Relaxed structures from a DFT study of a recoiling O atom in Si2N2O; sinoite structure, axes c < b < a, bonded to 2 Si, 200-atom cell at 0 K, away from that neighbour, 29° from pointing at a bonded neighbour, 99° from the c axis, on a line that passes 0.5 Å from the N atom 2.7 Å ahead

They can include metastable forms, forms that only their symmetry keeps from distorting, and reference structures, such as a clean host or a free molecule. Many lattices were held, and may come from another functional. Learned potentials proposed many of the starting structures, and made any amorphous part.

A supercell after a recoil (80 N, 40 O and 80 Si atoms), relaxed in r2SCAN:
200
Lattice="8.8825 -5.4931 9.7056 -13.3237 2.7465 4.8528 0 -10.9861 -9.7056" pbc="T T T"
O 0.062 -9.818 -7.538
Si -1.507 -10.183 -7.29
N -1.881 -10.329 -5.623
N 1.995 -10.321 -5.613
N -2.445 -7.579 -5.615
O 0.038 -12.153 -5.09
O -4.384 -9.42 -5.12
O 0.066 -6.714 -5.118
Si -1.552 -11.86 -4.863
Si 1.605 -11.829 -4.857
Si -5.953 -9.096 -4.876
Si -2.813 -9.097 -4.878
Si -1.498 -6.348 -4.874
N -1.959 -11.688 -3.215
N 1.996 -11.679 -3.185
N -11.332 -8.941 -3.192
N -6.313 -8.93 -3.191
N -2.451 -8.934 -3.192
N 2.554 -8.934 -3.185
N -10.749 -6.2 -3.182
N -6.879 -6.182 -3.194
N -1.865 -6.19 -3.192
O 4.49 -12.602 -2.712
O 0.047 -9.85 -2.684
O -8.818 -9.823 -2.669
O 0.073 -4.333 -2.689
O -4.377 -7.077 -2.579
Si -7.246 -10.214 -2.505
Si -1.528 -10.223 -2.506
Si -5.96 -7.423 -2.459
Si -2.793 -7.425 -2.459
Si -7.25 -4.66 -2.452
Si -1.499 -4.665 -2.453
Si 2.911 -12.927 -2.437
Si 1.625 -10.173 -2.43
Si -11.698 -7.431 -2.435
N 2.588 -13.061 -0.758
N 6.435 -13.072 -0.752
N -6.915 -10.358 -0.79
N -1.851 -10.364 -0.791
N 2.008 -10.305 -0.76
N -2.39 -7.552 -0.763
N 2.585 -7.568 -0.759
N -6.369 -7.547 -0.764
N -10.745 -4.828 -0.762
N -6.892 -4.794 -0.774
N -1.863 -4.802 -0.774
N 1.998 -4.825 -0.757
N -2.457 -2.071 -0.773
O 4.505 -14.93 -0.282
O 0.096 -12.13 -0.259
O 4.522 -9.44 -0.291
O 0.068 -6.691 -0.26
O -4.379 -3.955 -0.298
O 0.061 -1.203 -0.282
O -8.821 -6.676 -0.231
Si 2.936 -14.584 -0.012
Si 6.074 -14.597 -0.004
Si -1.496 -11.936 -0.032
Si 1.661 -11.82 -0.006
Si 2.962 -9.08 -0.012
Si -6.504 -8.999 0.024
Si -2.255 -9.005 0.024
Si -10.409 -6.336 -0.004
Si -1.472 -6.256 0.01
Si 1.651 -6.335 -0.006
Si -7.276 -6.248 0.016
Si -11.692 -3.598 -0.008
Si -5.935 -3.568 -0.016
Si -2.819 -3.575 -0.019
Si -1.506 -0.849 -0.018
N -6.306 -3.44 1.649
N -2.453 -3.448 1.648
N 2.58 -14.433 1.663
N 6.436 -14.437 1.665
N -6.894 -11.705 1.654
N -1.844 -11.713 1.658
N 2.023 -11.681 1.667
N 7.023 -11.687 1.663
N -6.388 -8.937 1.673
N -2.361 -8.944 1.673
N 2.594 -8.933 1.664
N -6.857 -6.165 1.671
N -1.875 -6.172 1.671
N 1.99 -6.194 1.669
N -11.326 -3.451 1.668
N 2.574 -3.448 1.666
N -10.726 -0.714 1.669
N -6.894 -0.697 1.658
N -1.866 -0.703 1.654
O -4.369 -7.185 2.112
O -8.807 -4.36 2.148
O -4.377 -1.581 2.135
O 4.515 -12.57 2.167
O -4.371 -12.541 2.177
O 0.086 -9.843 2.154
O 4.512 -7.057 2.173
O 0.056 -4.331 2.151
Si -2.812 -12.941 2.407
Si 2.948 -12.925 2.416
Si 6.083 -12.921 2.413
Si -7.289 -10.239 2.449
Si 1.667 -10.17 2.415
Si -5.945 -7.403 2.431
Si -2.794 -7.407 2.431
Si 2.955 -7.414 2.421
Si -10.379 -4.679 2.417
Si 1.624 -4.677 2.415
Si -11.678 -1.932 2.417
Si -5.945 -1.93 2.413
Si -2.813 -1.938 2.411
Si -7.256 0.813 2.412
Si -1.458 -10.242 2.451
Si -7.231 -4.645 2.458
Si -1.515 -4.647 2.455
N -2.445 -13.076 4.089
N 2.574 -13.065 4.091
N -1.871 -10.332 4.1
N 1.996 -10.314 4.093
N 7.019 -10.333 4.092
N -6.299 -7.565 4.092
N -2.449 -7.57 4.092
N 2.575 -7.57 4.093
N 6.435 -7.6 4.095
N -6.881 -4.797 4.12
N -1.866 -4.806 4.118
N 1.973 -4.827 4.091
N -6.333 -2.105 4.056
N -2.422 -2.114 4.054
N 2.54 -2.074 4.089
N -10.747 0.661 4.088
N -6.891 0.664 4.083
O -4.376 -4.079 4.436
O 0.062 -12.172 4.586
O 4.502 -9.463 4.58
O -4.378 -9.437 4.556
O 0.053 -6.708 4.568
O 4.463 -3.884 4.615
O -8.809 -1.188 4.592
Si 1.633 -11.829 4.832
Si -5.944 -9.082 4.846
Si -2.812 -9.085 4.845
Si 2.946 -9.08 4.839
Si 6.072 -9.095 4.832
Si 1.616 -6.344 4.841
Si 2.893 -3.585 4.849
Si -7.223 -0.872 4.838
Si -10.373 -0.846 4.844
Si -11.694 1.888 4.836
Si -1.511 -11.853 4.853
Si -7.238 -6.307 4.853
Si -1.508 -6.316 4.855
Si -5.861 -3.559 4.896
Si -2.885 -3.572 4.89
O -4.388 -1.974 6.02
N -2.454 -8.943 6.516
N 2.579 -8.928 6.514
N 6.425 -8.946 6.514
N -6.9 -6.19 6.528
N -1.863 -6.195 6.526
N 1.981 -6.189 6.516
N 7.038 -6.203 6.51
N 2.535 -3.443 6.522
N -6.822 -0.696 6.489
N -6.268 -3.438 6.555
N -2.498 -3.443 6.553
O 0.06 -9.835 7.002
O -4.379 -7.084 7.016
O 4.51 -7.064 6.995
O 0.042 -4.33 7.025
Si -5.652 -1.829 7.215
Si -3.123 -1.836 7.216
Si -1.511 -10.173 7.266
Si -5.95 -7.414 7.268
Si -2.808 -7.417 7.271
Si 2.943 -7.407 7.261
Si 6.079 -7.419 7.251
Si 1.599 -4.679 7.274
Si -7.227 -4.637 7.271
Si -1.542 -4.644 7.274
Si -10.397 0.81 7.272
O -4.384 -1.037 8.047
N -2.451 -7.588 8.947
N 2.592 -7.554 8.938
N 1.983 -4.821 8.946
N 7.02 -4.827 8.936
N -6.431 -2.151 8.887
N -2.34 -2.156 8.89
N -1.878 -4.86 8.951
O 0.067 -6.717 9.421
O -4.382 -3.915 9.414
Si -1.501 -6.353 9.689
Si 1.626 -6.338 9.693
Si -5.961 -3.585 9.658
Si -2.803 -3.592 9.664
Si -7.267 -0.943 9.677
N -2.469 -3.467 11.368
O 0.061 -4.311 11.866
Si -1.507 -4.682 12.113
Si -5.933 -1.948 12.11
